Relaxed structures: CrAs2

Films of CrAs2 were cut with (010), (100) or (110) faces. Each has the bulk's composition, and bare surfaces. The in-plane lattice was held at the bulk's, and all atoms relaxed.

CrAs2 (Cmc21), relaxed in r2SCAN+rVV10:
{"group": "Cmc2_1", "cell": {"a": 3.071, "b": 11.388, "c": 5.203}, "sites": [["As", "4a", 0, 0.2955, 0.7107], ["As", "4a", 0, 0.4372, 0.3649], ["Cr", "4a", 0, 0.0965, 0.5022]]}

The (010) surface of CrAs2 (Cmc21), 11.3 Å film, relaxed in r2SCAN:
12
Lattice="5.2192 0 0 0 3.0824 0 0 0 23.3664" pbc="T T F"
As 1.385 0 6.448
Cr 0.047 1.541 7.863
As 3.329 0 8.034
As 0.731 0 9.591
Cr 2.62 1.541 9.891
As 4.125 0 11.152
As 1.515 1.541 12.214
Cr 0.01 0 13.476
As 3.34 1.541 13.775
As 0.72 1.541 15.332
Cr 2.656 0 15.503
As 3.995 1.541 16.919

The (010) surface of CrAs2 (Cmc21), 11.3 Å film, relaxed in PBEsol:
12
Lattice="5.1875 0 0 0 3.0413 0 0 0 23.3664" pbc="T T F"
As 1.358 0 6.472
Cr 0.048 1.521 7.9
As 3.314 0 8.052
As 0.732 0 9.615
Cr 2.615 1.521 9.904
As 4.094 0 11.187
As 1.5 1.521 12.18
Cr 0.021 0 13.462
As 3.326 1.521 13.751
As 0.721 1.521 15.315
Cr 2.642 0 15.467
As 3.952 1.521 16.895

The (100) surface of CrAs2 (Cmc21), 9.1 Å film, spin-polarized, relaxed in r2SCAN:
36
Lattice="11.4206 0 0 0 5.2192 0 0 0 20.6069" pbc="T T F"
As 10.823 0.768 6.125
As 2.15 1.514 6.102
As 0.597 3.377 6.125
As 9.27 4.123 6.102
Cr 4.457 2.577 6.271
Cr 6.964 5.187 6.271
As 4.974 0.648 7.676
As 6.446 3.258 7.676
Cr 1.11 0.021 7.814
As 8.117 1.505 7.778
Cr 10.311 2.631 7.814
As 3.304 4.115 7.778
Cr 4.548 2.567 9.41
Cr 6.873 5.176 9.41
As 10.713 0.741 9.499
As 2.281 1.489 9.485
As 0.707 3.351 9.499
As 9.139 4.099 9.485
As 5.003 0.741 11.108
As 7.991 1.489 11.122
As 6.418 3.351 11.108
As 3.429 4.099 11.122
Cr 10.258 2.567 11.197
Cr 1.163 5.176 11.197
Cr 6.82 0.021 12.793
As 2.406 1.505 12.829
Cr 4.601 2.631 12.793
As 9.014 4.115 12.829
As 10.685 0.648 12.931
As 0.736 3.258 12.931
Cr 10.167 2.577 14.336
Cr 1.254 5.187 14.336
As 5.113 0.768 14.482
As 7.861 1.514 14.505
As 6.308 3.377 14.482
As 3.56 4.123 14.505

The (100) surface of CrAs2 (Cmc21), 9.1 Å film, spin-polarized, relaxed in PBEsol (doubtful):
36
Lattice="11.3461 0 0 0 5.1875 0 0 0 20.6069" pbc="T T F"
As 10.747 0.798 6.3
As 0.599 3.392 6.3
As 2.292 1.535 6.54
As 9.055 4.129 6.54
Cr 4.456 2.54 6.613
Cr 6.89 5.134 6.613
Cr 1.045 0.01 8.023
As 4.948 0.65 7.963
As 8.105 1.472 7.968
Cr 10.301 2.604 8.023
As 6.398 3.244 7.963
As 3.241 4.066 7.968
Cr 4.594 2.562 9.547
Cr 6.752 5.155 9.547
As 10.617 0.714 9.554
As 2.343 1.477 9.552
As 0.729 3.308 9.554
As 9.004 4.071 9.552
As 4.944 0.714 11.053
As 8.016 1.477 11.055
Cr 10.268 2.562 11.06
As 6.403 3.308 11.053
As 3.331 4.071 11.055
Cr 1.079 5.155 11.06
Cr 6.718 0.01 12.584
As 10.621 0.65 12.644
As 2.432 1.472 12.639
Cr 4.628 2.604 12.584
As 0.725 3.244 12.644
As 8.914 4.066 12.639
Cr 10.129 2.54 13.994
Cr 1.217 5.134 13.994
As 7.965 1.535 14.066
As 3.381 4.129 14.066
As 5.074 0.798 14.307
As 6.273 3.392 14.307

The (110) surface of CrAs2 (Cmc21), 8.8 Å film, spin-polarized, relaxed in r2SCAN:
18
Lattice="5.2192 0 0 0 5.9146 0 0 0 21.2449" pbc="T T F"
Cr 2.58 1.188 6.428
As 1.524 3.34 6.76
As 3.35 4.87 7.111
As 0.676 0.299 7.566
As 4.15 1.869 8.158
Cr 0.001 4.047 8.602
Cr 2.544 0.319 9.359
As 1.493 2.521 9.976
As 3.341 4.053 10.378
As 0.731 5.396 10.867
As 4.103 1.013 11.269
Cr 5.153 3.215 11.886
Cr 2.611 5.402 12.643
As 1.541 1.665 13.086
As 3.285 3.235 13.679
As 0.741 4.579 14.133
As 4.133 0.194 14.484
Cr 5.19 2.346 14.817

The (110) surface of CrAs2 (Cmc21), 8.8 Å film, spin-polarized, relaxed in PBEsol (doubtful):
18
Lattice="5.1875 0 0 0 5.8733 0 0 0 21.2449" pbc="T T F"
Cr 2.545 1.174 6.693
As 1.51 3.231 7.126
As 3.354 4.861 7.366
As 0.681 0.272 7.77
As 4.119 1.91 8.284
Cr 5.176 4.064 8.858
Cr 2.573 0.239 9.447
As 1.473 2.42 10.005
As 3.296 3.988 10.428
As 0.703 5.395 10.817
As 4.067 1.089 11.24
Cr 5.167 3.271 11.798
Cr 2.582 5.319 12.386
As 1.525 1.599 12.961
As 3.274 3.238 13.475
As 0.76 4.522 13.879
As 4.103 0.278 14.119
Cr 5.139 2.335 14.552

The (110) surface of CrAs2 (Cmc21), 8.8 Å film, spin-polarized, relaxed in r2SCAN+rVV10:
18
Lattice="5.2033 0 0 0 5.8977 0 0 0 21.2449" pbc="T T F"
Cr 2.577 1.19 6.434
As 1.513 3.334 6.78
As 3.345 4.859 7.126
As 0.673 0.304 7.574
As 4.134 1.872 8.175
Cr 0.001 4.043 8.619
Cr 2.538 0.313 9.358
As 1.487 2.507 9.978
As 3.33 4.039 10.383
As 0.729 5.382 10.862
As 4.088 1.017 11.266
Cr 5.14 3.211 11.887
Cr 2.603 5.379 12.626
As 1.532 1.652 13.07
As 3.274 3.22 13.671
As 0.743 4.562 14.119
As 4.115 0.19 14.465
Cr 5.179 2.334 14.81
